Relaxed surfaces of TaRh3 (Pm-3m)

Miller indices refer to the conventional cell with roughly a = 3.9 Å. A slab's termination, or an adsorbate's site, needn't be the most stable one. Unless it was free, the lattice is the bulk crystal's, which may come from another functional.

A (100) slab (9 Rh and 3 Ta atoms), relaxed in r2SCAN with the first 6 atoms held:
12
Lattice="3.8638 0 0 0 3.8638 0 0 0 24.5596" pbc="T T F"
Rh 1.932 0 6.302
Rh 0 1.932 6.302
Ta 0 0 8.055
Rh 1.932 1.932 8.147
Rh 1.932 0 10.064
Rh 0 1.932 10.064
Ta 0 0 11.944
Rh 1.932 1.932 11.996
Rh 1.932 0 13.953
Rh 0 1.932 13.953
Ta 0 0 15.686
Rh 1.932 1.932 15.89

A (100) slab (9 Rh and 3 Ta atoms), relaxed in r2SCAN with the first 6 atoms held:
12
Lattice="3.8638 0 0 0 3.8638 0 0 0 24.5596" pbc="T T F"
Rh 1.932 1.932 6.152
Ta 0 0 6.349
Rh 1.932 0 8.088
Rh 0 1.932 8.088
Ta 0 0 10.064
Rh 1.932 1.932 10.064
Rh 1.932 0 11.969
Rh 0 1.932 11.969
Rh 1.932 1.932 13.892
Ta 0 0 13.987
Rh 1.932 0 15.737
Rh 0 1.932 15.737

A (100) slab with H2O added as an adsorbate (2 H, 1 O, 36 Rh and 12 Ta atoms), relaxed in r2SCAN with the first 24 atoms held:
51
Lattice="7.7276 0 0 0 7.7276 0 0 0 24.5596" pbc="T T F"
Rh 1.932 0 6.302
Rh 5.796 0 6.302
Rh 0 1.932 6.302
Rh 3.864 1.932 6.302
Rh 1.932 3.864 6.302
Rh 5.796 3.864 6.302
Rh 0 5.796 6.302
Rh 3.864 5.796 6.302
Ta 0 0 8.055
Ta 3.864 0 8.055
Rh 1.932 1.932 8.147
Rh 5.796 1.932 8.147
Ta 0 3.864 8.055
Ta 3.864 3.864 8.055
Rh 1.932 5.796 8.147
Rh 5.796 5.796 8.147
Rh 1.932 0 10.064
Rh 5.796 0 10.064
Rh 0 1.932 10.064
Rh 3.864 1.932 10.064
Rh 1.932 3.864 10.064
Rh 5.796 3.864 10.064
Rh 0 5.796 10.064
Rh 3.864 5.796 10.064
Ta 3.866 0 11.944
Ta 0.001 3.864 11.943
Ta 3.863 3.864 11.939
Ta 0 0 11.957
Rh 1.926 1.926 11.995
Rh 5.801 1.926 11.997
Rh 1.926 5.801 11.995
Rh 5.801 5.802 11.997
Rh 3.862 1.929 13.931
Rh 1.926 3.864 13.93
Rh 5.8 3.864 13.925
Rh 3.862 5.799 13.93
Rh 1.927 0 13.971
Rh 5.804 0.001 13.983
Rh 0.001 1.921 13.973
Rh 0.001 5.806 13.972
Ta 3.862 3.864 15.682
Ta 7.721 3.864 15.679
Ta 3.865 7.727 15.677
Ta 0.004 7.726 15.754
Rh 1.964 1.966 15.885
Rh 5.766 1.977 15.882
Rh 1.965 5.762 15.884
Rh 5.767 5.758 15.881
O 7.601 0.019 17.985
H 7.154 0.86 18.196
H 6.968 7.034 18.197

A (100) slab with H2O added as an adsorbate (2 H, 1 O, 36 Rh and 12 Ta atoms), relaxed in r2SCAN with the first 24 atoms held:
51
Lattice="7.7276 0 0 0 7.7276 0 0 0 24.5596" pbc="T T F"
Rh 1.932 1.932 6.152
Rh 5.796 1.932 6.152
Rh 1.932 5.796 6.152
Rh 5.796 5.796 6.152
Ta 0 0 6.349
Ta 3.864 0 6.349
Ta 0 3.864 6.349
Ta 3.864 3.864 6.349
Rh 1.932 0 8.088
Rh 5.796 0 8.088
Rh 0 1.932 8.088
Rh 3.864 1.932 8.088
Rh 1.932 3.864 8.088
Rh 5.796 3.864 8.088
Rh 0 5.796 8.088
Rh 3.864 5.796 8.088
Ta 0 0 10.064
Ta 3.864 0 10.064
Rh 1.932 1.932 10.064
Rh 5.796 1.932 10.064
Ta 0 3.864 10.064
Ta 3.864 3.864 10.064
Rh 1.932 5.796 10.064
Rh 5.796 5.796 10.064
Rh 3.866 1.928 11.971
Rh 7.725 1.927 11.971
Rh 1.932 3.862 11.971
Rh 5.795 3.864 11.974
Rh 3.866 5.796 11.971
Rh 7.726 5.795 11.972
Rh 1.932 7.726 11.969
Rh 5.795 7.723 11.965
Rh 1.933 1.927 13.889
Rh 5.794 1.894 13.898
Rh 1.932 5.793 13.887
Rh 5.794 5.803 13.901
Ta 3.87 0.001 13.992
Ta 7.722 0.002 13.991
Ta 3.871 3.862 13.978
Ta 7.721 3.86 13.971
Rh 0.012 1.951 15.738
Rh 3.849 1.952 15.738
Rh 1.93 3.864 15.728
Rh 5.8 3.87 15.741
Rh 0.014 5.782 15.726
Rh 3.854 5.786 15.731
Rh 1.929 7.725 15.735
Rh 5.802 0.039 15.789
H 5.911 6.139 17.889
O 5.923 7.101 18.029
H 6.83 7.302 18.299

A (100) slab with NH3 added as an adsorbate (3 H, 1 N, 36 Rh and 12 Ta atoms), relaxed in r2SCAN with the first 24 atoms held:
52
Lattice="7.7276 0 0 0 7.7276 0 0 0 24.5596" pbc="T T F"
Rh 1.932 0 6.302
Rh 5.796 0 6.302
Rh 0 1.932 6.302
Rh 3.864 1.932 6.302
Rh 1.932 3.864 6.302
Rh 5.796 3.864 6.302
Rh 0 5.796 6.302
Rh 3.864 5.796 6.302
Ta 0 0 8.055
Ta 3.864 0 8.055
Rh 1.932 1.932 8.147
Rh 5.796 1.932 8.147
Ta 0 3.864 8.055
Ta 3.864 3.864 8.055
Rh 1.932 5.796 8.147
Rh 5.796 5.796 8.147
Rh 1.932 0 10.064
Rh 5.796 0 10.064
Rh 0 1.932 10.064
Rh 3.864 1.932 10.064
Rh 1.932 3.864 10.064
Rh 5.796 3.864 10.064
Rh 0 5.796 10.064
Rh 3.864 5.796 10.064
Ta 3.864 0 11.945
Ta 0.001 3.864 11.945
Ta 3.864 3.864 11.938
Ta 0.001 0 11.959
Rh 1.926 1.925 11.995
Rh 5.803 1.926 11.995
Rh 1.926 5.802 11.995
Rh 5.803 5.802 11.995
Rh 3.866 1.928 13.925
Rh 1.93 3.863 13.925
Rh 5.801 3.863 13.925
Rh 3.866 5.798 13.925
Rh 1.924 0 13.976
Rh 5.807 0 13.975
Rh 0.001 1.922 13.975
Rh 0.001 5.805 13.975
Ta 3.866 -0.001 15.674
Ta 0.002 3.863 15.674
Ta 3.866 3.864 15.682
Ta 0.001 0 15.776
Rh 1.973 1.97 15.88
Rh 5.76 1.968 15.881
Rh 1.971 5.756 15.88
Rh 5.761 5.758 15.881
N 0.02 0.001 18.04
H 0.484 0.84 18.385
H 0.515 6.911 18.391
H 6.793 7.713 18.394

A (100) slab with NH3 added as an adsorbate (3 H, 1 N, 36 Rh and 12 Ta atoms), relaxed in r2SCAN with the first 24 atoms held:
52
Lattice="7.7276 0 0 0 7.7276 0 0 0 24.5596" pbc="T T F"
Rh 1.932 0 6.302
Rh 5.796 0 6.302
Rh 0 1.932 6.302
Rh 3.864 1.932 6.302
Rh 1.932 3.864 6.302
Rh 5.796 3.864 6.302
Rh 0 5.796 6.302
Rh 3.864 5.796 6.302
Ta 0 0 8.055
Ta 3.864 0 8.055
Rh 1.932 1.932 8.147
Rh 5.796 1.932 8.147
Ta 0 3.864 8.055
Ta 3.864 3.864 8.055
Rh 1.932 5.796 8.147
Rh 5.796 5.796 8.147
Rh 1.932 0 10.064
Rh 5.796 0 10.064
Rh 0 1.932 10.064
Rh 3.864 1.932 10.064
Rh 1.932 3.864 10.064
Rh 5.796 3.864 10.064
Rh 0 5.796 10.064
Rh 3.864 5.796 10.064
Ta 0.001 0 11.944
Ta 3.864 0.001 11.945
Ta 0.001 3.864 11.944
Ta 3.864 3.863 11.945
Rh 1.932 1.932 11.989
Rh 5.796 1.932 11.997
Rh 1.933 5.796 11.996
Rh 5.796 5.796 11.992
Rh 3.854 1.932 13.95
Rh 1.937 0.013 13.951
Rh 0.016 1.932 13.953
Rh 1.937 3.851 13.951
Rh 5.798 3.866 13.953
Rh 0.001 5.796 13.953
Rh 3.87 5.796 13.952
Rh 5.798 7.725 13.953
Ta 7.725 -0.001 15.677
Ta 3.866 3.869 15.683
Ta 7.725 3.864 15.677
Ta 3.866 7.722 15.683
Rh 5.809 1.932 15.873
Rh 1.94 5.796 15.873
Rh 5.809 5.796 15.91
Rh 1.961 1.932 16.006
N 1.832 1.932 18.225
H 0.857 1.932 18.506
H 2.272 1.11 18.623
H 2.272 2.754 18.623
